Relaxed structures from a DFT study of interstitial H near the interface of amorphous HfO2 on amorphous InGa3Zn2O8

They can include metastable forms and reference structures, such as a clean host or a free molecule. Learned potentials proposed many of the starting structures, and made any amorphous part.

A periodic cell (Ga30HHf40In10O160Zn20, charge -1), relaxed in r2SCAN:
261
Lattice="11 0 0 0 11 0 0 0 25.96" pbc="T T T"
O 0.623 1.296 0.308
Ga 0.86 4.827 0.251
Ga 1.836 9.303 0.565
O 4.315 10.981 0.638
O 4.524 5.703 0.704
O 0.668 7.905 0.728
O 3.498 8.438 0.916
Zn 4.785 1.881 1.02
O 10.262 5.795 0.968
In 9.683 2.466 1.074
O 7.652 9.969 1.33
Zn 7.272 0.869 1.744
O 1.832 5.494 1.726
O 7.163 5.866 1.708
Zn 7.095 7.971 1.802
In 9.747 9.864 1.834
O 0.969 10.332 1.872
Ga 1.365 1.278 2.076
O 3.123 2.015 2.118
O 6.254 2.612 2.142
Ga 4.503 9.77 2.093
Zn 5.736 4.558 2.184
O 0.539 3.032 2.294
Ga 0.494 6.772 2.285
O 9.086 7.793 2.271
O 9.299 0.897 2.463
O 8.896 3.752 2.577
Ga 8.866 5.634 2.552
In 3.452 6.764 2.552
Zn 2.619 3.811 2.679
O 5.247 8.071 2.86
O 5.724 0.066 2.988
O 1.67 7.899 3.137
O 4.208 4.864 3.37
O 3.258 10.206 3.367
O 10.557 5.812 3.586
Zn 3.988 1.008 3.682
Zn 7.588 2.872 3.696
Ga 1.439 9.7 3.714
Ga 0.098 4.042 3.824
O 1.141 0.781 4.007
O 10.295 9.676 3.954
O 8.072 6.161 4.255
In 10.067 0.816 4.515
O 1.832 4.127 4.524
In 9.113 7.976 4.496
Ga 6.75 10.753 4.464
O 7.191 9 4.646
Ga 5.582 7.988 4.694
O 8.002 1.096 4.927
O 3.28 6.753 4.862
O 10.166 2.985 5.004
O 6.503 3.701 5.013
O 3.663 1.986 5.238
Ga 3.353 4.952 5.167
Ga 7.125 5.306 5.564
O 1.574 9.369 5.572
O 5.901 6.64 5.862
O 4.414 8.864 5.918
O 5.877 0.369 5.972
In 1.885 1.251 6.005
Ga 2.711 8.026 6.016
Zn 5.068 2.91 6.114
O 9.737 7.947 6.483
O 10.776 0.334 6.563
Ga 7.459 1.181 6.789
Ga 10.414 3.462 6.76
O 4.047 4.51 6.824
Zn 0.041 9.34 6.754
Ga 4.715 10.378 6.95
O 8.025 5.139 7.178
O 10.596 5.214 7.219
O 1.018 2.686 7.275
O 3.085 0.082 7.43
Zn 5.678 7.628 7.497
O 6.29 2.397 7.574
O 9.069 2.362 7.558
Ga 9.164 6.593 7.611
O 2.084 7.544 7.706
O 8.241 10.843 7.893
Ga 9.905 0.701 8.201
Zn 0.986 5.967 8.195
O 5.788 9.542 8.15
O 7.564 7.498 8.37
In 7.702 3.678 8.668
Ga 4.22 4.785 8.707
O 0.464 9.841 8.714
Ga 7.55 9.332 8.838
O 4.575 6.744 8.878
Ga 2.27 10.403 8.936
Zn 1.703 2.739 8.982
Zn 5.368 1.84 9.184
O 3.712 3.007 9.183
O 10.282 6.881 9.22
Ga 2.889 7.471 9.451
O 6 4.665 9.572
O 2.398 5.546 9.559
O 3.458 9.244 9.752
O 1.915 0.85 9.99
O 9.876 1.071 10.037
Ga 10.779 8.642 9.996
O 7.134 2.12 10.101
In 6.374 6.676 10.166
O 9.021 9.315 10.157
O 8.917 4.192 10.46
O 6.47 8.912 10.509
O 4.732 0.716 10.564
Ga 9.587 5.913 10.696
O 1.38 7.846 10.672
O 1.147 3.234 10.76
Ga 4.895 9.912 10.781
Zn 0.406 0.343 11.03
Ga 8.268 0.971 10.985
In 3.226 2.1 11.16
Ga 1.843 4.938 11.305
O 8.173 6.875 11.266
Zn 7.307 3.537 11.548
O 0.041 5.43 11.715
Ga 8.006 8.815 11.708
O 3.464 4.116 11.785
O 5.113 6.785 11.885
O 0.083 9.602 11.937
In 10.305 3.159 12.022
O 7.662 10.701 12.176
O 8.374 2.1 12.515
Ga 4.721 5.158 12.514
Ga 1.145 8.101 12.562
O 4.753 9.619 12.565
O 0.084 1.232 12.718
O 6.196 4.132 12.895
O 2.149 6.41 12.909
O 3.024 1.239 13.122
Zn 5.771 8.07 13.235
O 1.13 3.684 13.429
O 7.657 8.312 13.448
H 3.877 1.536 13.522
O 10.63 7.464 13.541
Zn 10.342 10.476 13.482
O 9.557 4.388 13.704
Hf 0.262 5.545 13.883
Hf 7.263 0.756 14.003
Zn 3.671 10.043 13.968
O 2.115 8.708 14.157
Hf 1.297 1.922 14.258
O 5.427 1.901 14.378
O 4.391 5.3 14.415
Zn 8.942 7.445 14.586
O 8.834 10.669 14.69
Hf 3.186 6.942 14.755
Hf 5.764 3.907 14.915
O 4.885 8.088 14.98
O 0.487 10.989 15.179
O 10.628 2.386 15.345
O 8.051 2.115 15.355
O 1.708 5.682 15.383
O 6.081 10.658 15.358
O 7.262 4.961 15.624
O 2.627 2.392 15.696
Hf 9.214 3.95 15.694
O 10.142 5.852 15.674
O 3.267 10.696 15.69
Hf 9.675 0.838 16.118
Hf 4.646 1.132 16.189
O 7.93 7.737 16.269
Hf 1.522 9.55 16.253
Hf 6.177 8.893 16.507
O 2.68 7.718 16.648
O 5.067 3.258 16.666
O 10.994 8.099 16.707
O 0.175 4.005 17.091
Hf 0.743 6.202 17.085
Hf 1.988 3.075 17.449
O 5.472 7.173 17.501
O 10.225 10.399 17.502
O 8.652 4.393 17.596
Hf 7.099 5.806 17.607
O 5.999 1.093 17.674
Hf 9.22 8.524 17.785
O 9.428 1.828 17.903
O 7.584 9.757 17.855
O 2.165 10.062 18
O 3.522 1.801 18.062
O 2.336 4.968 18.076
O 5.019 9.63 18.076
Hf 3.713 8.043 18.478
O 0.985 1.723 18.576
O 8.317 6.915 18.741
Hf 5.384 2.806 18.762
Hf 10.092 3.632 18.859
O 6.138 4.671 18.854
O 10.802 5.77 18.895
O 1.694 7.544 19.059
Hf 10.165 0.439 19.258
Hf 6.485 10.917 19.308
Hf 2.753 0.433 19.434
O 10.195 8.482 19.566
O 7.004 2.071 19.812
O 3.884 6.464 19.782
Hf 1.795 5.67 19.975
O 4.719 0.897 20.083
O 8.451 10.781 20.143
O 0.805 3.883 20.237
O 8.859 4.517 20.185
O 3.295 9.418 20.163
O 0.829 10.821 20.279
O 4.402 3.475 20.445
O 9.881 2.103 20.485
Hf 9.504 6.467 20.461
Hf 1 8.793 20.593
O 6.218 9.731 21.018
O 2.435 1.696 21.115
Hf 7.703 3.227 21.301
Hf 4.679 5.327 21.332
O 0.424 6.79 21.301
O 8.126 7.674 21.33
Hf 0.597 2.308 21.536
O 6.657 4.904 21.825
O 2.627 5.541 21.813
Hf 4.416 9.037 21.92
Hf 8.202 9.612 21.852
Hf 4.281 2.006 22.022
O 10.348 9.47 21.977
O 5.341 7.176 22.075
O 2.314 8.411 22.208
O 9.145 5.633 22.412
O 6.281 2.14 22.503
O 4.225 10.96 22.533
O 4.262 3.968 22.945
Hf 7.281 6.647 22.936
O 8.715 2.82 22.997
O 0.476 3.502 23.104
O 0.485 0.932 23.205
Hf 1.624 6.747 23.151
O 7.332 8.65 23.527
O 8.739 10.75 23.521
Hf 10.733 10.152 23.804
Hf 9.638 4.412 23.944
O 3.183 1.709 24.034
O 0.286 8.168 23.976
O 4.335 8.916 24.04
Hf 7.12 2.165 24.425
O 5.843 5.921 24.445
O 3.145 6.36 24.402
O 0.319 5.773 24.549
O 6.086 0.276 24.641
Hf 3.917 10.851 24.577
Hf 1.276 2.205 24.651
O 8.549 6.393 24.688
Hf 4.159 4.463 24.868
O 1.923 10.22 24.934
O 8.06 3.849 25.171
Hf 7.52 9.964 25.173
O 5.436 2.964 25.397
Hf 10.179 7.346 25.448
Hf 4.679 7.43 25.388
O 10.689 3.479 25.518
O 2.332 3.828 25.496
O 9.631 9.395 25.556
Zn 7.193 5.43 25.831
O 8.214 1.2 25.865
O 6.36 8.334 25.94

A periodic cell (Ga30HHf40In10O160Zn20, charge -1), relaxed in r2SCAN:
261
Lattice="11 0 0 0 11 0 0 0 25.96" pbc="T T T"
Ga 0.833 4.849 0.227
O 0.589 1.321 0.334
Ga 1.802 9.334 0.558
O 4.282 10.996 0.636
O 4.488 5.735 0.711
O 0.615 7.952 0.737
O 3.455 8.462 0.918
Zn 4.753 1.899 1.004
O 10.238 5.822 0.957
In 9.669 2.471 1.083
O 7.636 9.988 1.322
Zn 7.248 0.884 1.739
O 1.804 5.51 1.705
O 7.138 5.884 1.707
Zn 7.066 7.989 1.795
In 9.727 9.866 1.833
O 0.951 10.351 1.885
Ga 1.346 1.294 2.094
O 3.103 2.03 2.123
O 6.221 2.624 2.135
Ga 4.479 9.786 2.09
Zn 5.709 4.572 2.156
O 0.522 3.045 2.318
Ga 0.47 6.785 2.274
O 9.047 7.809 2.287
O 9.28 0.9 2.466
Ga 8.843 5.645 2.549
In 3.434 6.774 2.527
O 8.863 3.762 2.562
Zn 2.592 3.833 2.667
O 5.224 8.088 2.855
O 5.709 0.078 2.994
O 1.651 7.895 3.144
O 4.192 4.872 3.356
O 3.245 10.214 3.38
O 10.538 5.822 3.575
Zn 3.979 1.025 3.676
Zn 7.559 2.888 3.682
Ga 1.425 9.7 3.713
Ga 0.093 4.064 3.841
O 1.13 0.789 4.019
O 10.28 9.682 3.962
O 8.065 6.154 4.263
In 10.058 0.824 4.516
O 1.829 4.175 4.523
In 9.081 7.985 4.5
Ga 6.732 10.756 4.472
O 7.158 9 4.65
Ga 5.544 7.975 4.692
O 3.334 6.792 4.848
O 7.997 1.096 4.93
O 10.153 2.996 5.006
O 6.497 3.706 5.019
Ga 3.369 4.979 5.149
O 3.663 1.98 5.249
Ga 7.125 5.304 5.581
O 1.569 9.372 5.573
O 5.916 6.651 5.874
O 5.889 0.37 6
In 1.884 1.241 6.008
Ga 2.713 8.037 6.014
O 4.425 8.865 5.962
Zn 5.069 2.911 6.12
O 9.725 7.95 6.484
O 10.78 0.345 6.58
Zn 0.025 9.346 6.745
Ga 7.487 1.187 6.792
Ga 10.414 3.461 6.762
O 4.064 4.531 6.802
Ga 4.72 10.392 6.976
O 8.022 5.139 7.2
O 10.595 5.218 7.205
O 1.037 2.711 7.25
O 3.076 0.074 7.428
Zn 5.676 7.653 7.497
O 6.33 2.416 7.569
O 9.095 2.361 7.593
Ga 9.168 6.591 7.614
O 2.087 7.523 7.692
O 8.257 10.856 7.918
Ga 9.93 0.695 8.244
Zn 0.992 5.948 8.183
O 5.775 9.575 8.213
O 7.564 7.516 8.365
In 7.725 3.676 8.704
Ga 4.242 4.787 8.686
O 0.458 9.823 8.711
Ga 7.563 9.342 8.845
O 4.589 6.745 8.873
Ga 2.256 10.397 8.93
Zn 1.699 2.736 8.96
Zn 5.417 1.817 9.146
O 3.74 2.993 9.106
O 10.289 6.86 9.229
Ga 2.893 7.448 9.434
O 2.41 5.525 9.54
O 6.008 4.662 9.578
O 3.433 9.223 9.743
O 1.908 0.852 9.968
Ga 10.791 8.629 10.005
O 9.907 1.073 10.097
O 7.139 2.12 10.149
In 6.407 6.671 10.148
O 9.035 9.316 10.154
O 4.743 0.68 10.478
O 8.934 4.158 10.501
O 6.497 8.907 10.534
Ga 9.617 5.877 10.708
O 1.385 7.789 10.671
Ga 4.904 9.881 10.714
O 1.222 3.215 10.766
Ga 8.277 0.96 11.017
Zn 0.462 0.358 11.103
In 3.292 2.14 11.06
Ga 1.897 4.935 11.31
O 8.205 6.857 11.257
Zn 7.334 3.531 11.618
O 3.551 4.128 11.718
O 0.054 5.328 11.733
Ga 8.048 8.811 11.708
O 5.129 6.79 11.86
O 0.107 9.577 11.913
In 10.378 3.087 12.031
O 7.752 10.692 12.249
Ga 4.795 5.147 12.494
Ga 1.16 8.054 12.549
O 4.712 9.687 12.527
O 8.393 2.088 12.556
H 3.781 0.348 12.712
O 0.141 1.236 12.834
O 3.139 1.069 12.884
O 2.153 6.332 12.898
O 6.258 4.167 12.988
Zn 5.8 8.085 13.164
O 7.674 8.291 13.427
O 1.306 3.599 13.462
O 10.659 7.378 13.489
Zn 10.356 10.408 13.475
O 9.729 4.177 13.807
Hf 0.296 5.456 13.885
Hf 7.459 0.809 14.091
Hf 1.679 1.83 14.168
O 2.134 8.604 14.152
Zn 3.88 9.73 14.177
O 4.365 5.312 14.368
Zn 8.987 7.468 14.566
O 5.799 2.03 14.704
Hf 3.147 6.86 14.761
O 8.927 10.668 14.79
O 4.865 8.072 14.929
Hf 5.729 4.018 15.039
O 0.514 10.739 15.059
O 6.067 10.604 15.294
O 8.534 2.134 15.353
O 1.686 5.601 15.416
O 3.144 2.542 15.505
O 7.314 5.07 15.589
O 10.092 5.934 15.625
O 3.2 10.751 15.596
O 0.543 2.095 15.806
Hf 9.112 4.105 15.793
Hf 9.982 0.842 16.133
Hf 4.639 1.063 16.139
O 7.966 7.878 16.181
Hf 1.501 9.438 16.219
Hf 6.203 8.87 16.489
O 2.688 7.674 16.635
O 10.976 8.079 16.731
O 5.418 3.907 17.031
O 10.953 4.071 17.041
Hf 0.665 6.168 17.102
Hf 1.871 3.004 17.168
O 5.467 7.164 17.494
O 10.185 10.366 17.517
O 5.967 1.199 17.64
O 8.434 4.26 17.711
Hf 6.846 5.615 17.807
Hf 9.144 8.487 17.774
O 9.527 1.801 17.907
O 3.513 1.877 17.904
O 7.518 9.721 17.91
O 2.169 10.064 17.934
O 2.173 4.84 18.034
O 4.972 9.677 17.99
Hf 3.664 8.084 18.466
O 1.073 1.794 18.577
O 8.22 6.845 18.69
Hf 5.287 2.842 18.834
Hf 10.051 3.626 18.9
O 10.728 5.756 18.897
O 1.641 7.518 19.018
Hf 10.069 0.397 19.288
Hf 2.669 0.508 19.341
Hf 6.404 10.941 19.266
O 6.061 4.773 19.417
O 10.125 8.442 19.567
O 3.832 6.455 19.683
O 6.924 2.091 19.816
Hf 1.767 5.631 19.948
O 4.628 0.932 20.002
O 3.247 9.414 20.126
O 8.356 10.8 20.141
O 8.837 4.508 20.245
O 0.783 10.786 20.188
O 0.709 3.91 20.318
O 4.181 3.445 20.446
O 9.857 2.072 20.476
Hf 9.448 6.483 20.46
Hf 0.963 8.774 20.555
O 6.141 9.756 20.976
O 2.353 1.625 21.137
Hf 4.724 5.323 21.209
Hf 7.613 3.257 21.312
O 0.393 6.78 21.275
O 8.051 7.685 21.315
Hf 0.546 2.309 21.552
O 2.643 5.592 21.76
Hf 8.117 9.621 21.838
Hf 4.358 9.046 21.896
O 10.28 9.494 21.938
Hf 4.189 2.022 22.036
O 6.626 4.897 21.981
O 5.292 7.182 22.018
O 2.263 8.432 22.181
O 9.122 5.697 22.437
O 6.209 2.139 22.496
O 4.19 10.968 22.521
O 4.228 3.986 22.918
O 8.675 2.833 22.97
Hf 7.233 6.67 22.954
O 0.442 3.505 23.125
Hf 1.602 6.749 23.111
O 0.423 0.943 23.224
O 7.242 8.685 23.512
O 8.681 10.758 23.503
Hf 10.672 10.155 23.772
Hf 9.607 4.42 23.922
O 0.26 8.183 23.946
O 3.14 1.72 24.019
O 4.282 8.924 24.023
Hf 7.073 2.189 24.414
O 3.098 6.376 24.398
O 0.289 5.788 24.529
O 5.792 5.961 24.458
O 6.046 0.299 24.644
Hf 3.887 10.858 24.564
Hf 1.237 2.21 24.664
O 8.495 6.457 24.707
Hf 4.123 4.492 24.824
O 1.892 10.253 24.934
O 8.011 3.888 25.127
Hf 7.48 9.983 25.168
O 5.396 2.991 25.388
Hf 10.159 7.361 25.424
Hf 4.63 7.453 25.388
O 10.648 3.5 25.522
O 2.302 3.84 25.479
O 9.592 9.408 25.531
Zn 7.16 5.457 25.828
O 8.177 1.236 25.858
O 6.304 8.373 25.946

A periodic cell (Ga30HHf40In10O160Zn20, charge +1), relaxed in HSE06:
261
Lattice="11 0 0 0 11 0 0 0 25.96" pbc="T T T"
O 6.259 8.408 0.009
Ga 0.849 4.862 0.172
O 0.622 1.349 0.396
Ga 1.786 9.374 0.563
O 4.491 5.758 0.731
O 4.279 10.996 0.669
O 0.471 8.106 0.85
O 10.257 5.858 0.939
O 3.42 8.469 0.91
Zn 4.75 1.899 0.994
In 9.739 2.442 1.103
O 7.699 9.971 1.301
Zn 7.277 0.854 1.7
O 1.805 5.521 1.662
O 7.165 5.858 1.705
Zn 7.059 7.973 1.774
In 9.768 9.808 1.83
O 1.025 10.382 1.957
Ga 1.389 1.296 2.144
O 6.202 2.627 2.143
Zn 5.681 4.587 2.07
Ga 4.48 9.781 2.096
O 3.137 2.031 2.196
Ga 0.488 6.781 2.262
O 0.575 3.026 2.402
In 3.443 6.773 2.441
O 8.995 7.787 2.354
O 9.33 0.86 2.475
Ga 8.878 5.623 2.529
O 8.896 3.735 2.551
Zn 2.59 3.852 2.691
O 5.198 8.08 2.857
O 5.758 0.055 2.993
O 1.7 7.854 3.148
O 4.2 4.914 3.365
O 10.575 5.798 3.547
O 3.325 10.168 3.481
Zn 7.532 2.893 3.606
Zn 4.027 1.014 3.707
Ga 1.493 9.659 3.728
Ga 0.131 4.07 3.886
O 10.272 9.639 3.986
O 1.149 0.754 4.094
O 8.169 6.047 4.301
In 10.064 0.787 4.498
In 9.02 7.957 4.493
Ga 6.73 10.648 4.472
O 1.867 4.265 4.569
Ga 5.421 7.872 4.702
O 7.068 8.883 4.695
O 3.448 6.9 4.878
O 8.01 0.952 4.955
O 10.216 2.958 5.032
O 6.592 3.558 5.1
Ga 3.425 5.06 5.145
O 3.674 1.921 5.313
Ga 7.195 5.191 5.551
O 1.591 9.315 5.589
O 5.877 6.438 5.718
O 5.863 0.234 5.993
In 1.877 1.237 6.026
Ga 2.734 8.029 6.109
Zn 5.046 2.915 6.158
O 4.543 8.694 6.321
O 9.704 7.893 6.455
O 10.767 0.318 6.575
Zn 10.982 9.319 6.67
Ga 7.428 1.117 6.762
Ga 10.413 3.389 6.794
O 4.043 4.539 6.824
Ga 4.706 10.382 7.079
O 1.013 2.628 7.317
O 10.52 5.133 7.289
O 7.933 5.166 7.267
Zn 5.635 7.25 7.404
O 3.005 10.994 7.415
O 6.292 2.325 7.583
O 9.053 2.32 7.58
Ga 9.111 6.587 7.603
O 2.029 7.436 7.703
O 8.255 10.765 7.807
Ga 9.87 0.641 8.202
Zn 0.912 5.896 8.245
O 7.396 7.61 8.223
O 5.724 10.253 8.599
In 7.67 3.614 8.688
Ga 4.168 4.697 8.742
O 0.379 9.789 8.668
Ga 7.463 9.369 8.823
O 4.524 6.694 8.893
Ga 2.156 10.341 8.912
Zn 1.732 2.665 9.018
Zn 5.39 1.718 9.204
O 3.72 2.91 9.154
O 10.173 6.879 9.21
Ga 2.819 7.382 9.435
O 5.967 4.647 9.53
O 2.36 5.458 9.574
O 3.369 9.177 9.695
O 1.889 0.785 9.969
O 9.833 0.981 10.039
Ga 10.702 8.658 9.999
O 7.117 2.103 10.136
O 8.931 9.312 10.125
In 6.306 6.624 10.178
Ga 4.926 9.919 10.411
O 8.853 4.149 10.451
O 6.427 8.794 10.474
O 1.304 7.782 10.588
O 4.756 0.706 10.684
Ga 9.544 5.851 10.682
O 1.131 3.15 10.778
Ga 8.237 0.949 11.02
Zn 0.412 0.416 11.112
In 3.241 1.994 11.208
O 8.124 6.835 11.172
Ga 1.841 4.824 11.387
Zn 7.283 3.507 11.618
O 3.522 4.016 11.698
O 10.967 5.316 11.699
Ga 7.957 8.797 11.661
O 0.059 9.572 11.833
O 5.065 6.703 11.888
In 10.311 3.128 12.073
O 7.536 10.705 12.197
O 4.878 9.625 12.431
O 8.387 2.084 12.518
Ga 4.706 5.059 12.53
Ga 1.133 8.012 12.461
H 5.628 10.228 12.563
O 0.027 1.268 12.819
O 2.109 6.288 12.804
O 2.867 0.921 12.938
O 6.219 4.149 12.989
Zn 5.813 7.895 13.245
O 1.265 3.68 13.378
O 10.645 7.412 13.444
O 7.676 8.26 13.362
Zn 10.43 10.392 13.479
Zn 3.455 10.198 13.647
O 9.698 4.204 13.816
Hf 0.266 5.501 13.878
O 2.221 8.637 13.907
Hf 7.45 0.844 14.126
Hf 1.598 1.898 14.131
O 4.298 5.268 14.375
Zn 8.984 7.488 14.566
O 5.763 2.042 14.736
Hf 3.183 6.941 14.699
O 8.96 10.7 14.717
O 4.935 7.963 14.935
O 0.573 10.783 15.047
Hf 5.716 4.029 15.074
O 6.138 10.624 15.254
O 8.511 2.143 15.358
O 1.668 5.714 15.366
O 3.073 2.45 15.5
O 3.31 10.578 15.545
O 7.311 5.065 15.605
O 10.079 5.952 15.614
O 0.462 2.156 15.794
Hf 9.121 4.11 15.82
Hf 9.974 0.849 16.121
Hf 4.615 0.99 16.13
O 7.969 7.921 16.152
Hf 1.58 9.475 16.214
Hf 6.176 8.876 16.446
O 2.736 7.731 16.574
O 0.003 8.107 16.71
O 10.955 4.113 17.043
O 5.401 3.957 17.051
Hf 0.669 6.193 17.088
Hf 1.849 2.993 17.166
O 5.49 7.187 17.538
O 10.14 10.383 17.503
O 5.953 1.209 17.621
O 8.442 4.276 17.726
Hf 6.848 5.618 17.829
Hf 9.139 8.502 17.756
O 9.541 1.829 17.889
O 3.505 1.874 17.893
O 4.945 9.71 17.921
O 7.494 9.705 17.902
O 2.134 10.127 17.919
O 2.17 4.843 18.004
Hf 3.697 8.072 18.449
O 1.066 1.806 18.581
O 8.241 6.852 18.682
Hf 5.281 2.837 18.823
Hf 10.067 3.647 18.91
O 10.752 5.763 18.91
O 1.668 7.518 18.976
Hf 6.41 10.944 19.232
Hf 10.076 0.42 19.267
Hf 2.676 0.523 19.346
O 6.091 4.751 19.442
O 10.14 8.439 19.548
O 3.841 6.44 19.665
O 6.917 2.091 19.81
Hf 1.779 5.63 19.927
O 4.63 0.942 19.994
O 3.269 9.417 20.088
O 8.364 10.805 20.116
O 0.781 10.793 20.186
O 0.73 3.91 20.328
O 8.866 4.524 20.274
O 4.191 3.446 20.444
O 9.881 2.081 20.456
Hf 9.46 6.505 20.455
Hf 0.969 8.777 20.514
O 6.14 9.759 20.932
O 2.366 1.615 21.145
Hf 4.729 5.33 21.198
Hf 7.588 3.282 21.289
O 0.412 6.799 21.263
O 8.058 7.694 21.324
Hf 0.561 2.298 21.541
O 2.655 5.608 21.747
Hf 8.101 9.636 21.811
Hf 4.371 9.061 21.874
O 10.268 9.48 21.933
Hf 4.208 2.022 22.02
O 6.625 4.923 21.992
O 5.282 7.194 22.01
O 2.279 8.448 22.141
O 6.218 2.165 22.514
O 9.126 5.731 22.485
O 4.229 10.977 22.533
O 8.691 2.82 22.922
O 4.227 3.983 22.907
Hf 7.224 6.696 22.951
O 0.473 3.476 23.135
Hf 1.625 6.78 23.078
O 0.423 0.945 23.239
O 7.159 8.732 23.47
O 8.665 10.757 23.49
Hf 10.657 10.16 23.741
Hf 9.658 4.37 23.853
O 3.162 1.722 24.029
O 0.336 8.219 23.976
O 4.255 8.935 24.017
Hf 7.09 2.229 24.416
O 3.087 6.369 24.409
O 0.295 5.802 24.504
O 5.773 5.983 24.468
Hf 3.919 10.871 24.568
O 6.073 0.33 24.704
Hf 1.263 2.183 24.679
O 8.442 6.663 24.738
Hf 4.127 4.498 24.789
O 8.013 3.975 25.014
O 1.917 10.318 24.973
Hf 7.486 9.954 25.136
O 5.408 3.026 25.413
Hf 10.18 7.37 25.39
Hf 4.613 7.471 25.359
O 10.658 3.505 25.53
O 2.315 3.833 25.473
O 9.592 9.428 25.496
Zn 7.207 5.521 25.798
O 8.204 1.341 25.898
